Relaxed point defects in LaLu2Cu4 (Immm)

Each is one defect in a periodic cell, named by the atoms that it adds and removes. Nearby atoms may have rearranged, and its site needn't be the most stable one. Unless it was free, the lattice is the bulk crystal's, which may come from another functional.

One interstitial H atom (Cu8HLa2Lu4), relaxed in r2SCAN with the lattice free:
15
Lattice="-3.6786 -0.0001 -4.1445 -7.356 -0.0001 -0.0014 1.8372 9.2302 -10.3591" pbc="T T T"
Lu -9.127 5.793 -10.581
Cu -3.612 7.99 -10.363
Cu 0.066 7.993 -10.362
Lu -5.453 5.793 -10.145
H -5.451 4.697 -8.291
Cu -3.282 6.597 -8.292
Cu -0.263 6.597 -8.289
Cu -9.108 2.742 -6.242
Cu -5.471 2.742 -6.197
Cu -9.128 1.349 -4.148
Cu -5.45 1.331 -4.147
Lu -3.629 3.581 -4.148
Lu 0.084 3.581 -4.146
La -3.611 0.043 -2.075
La -7.289 0.131 -2.076
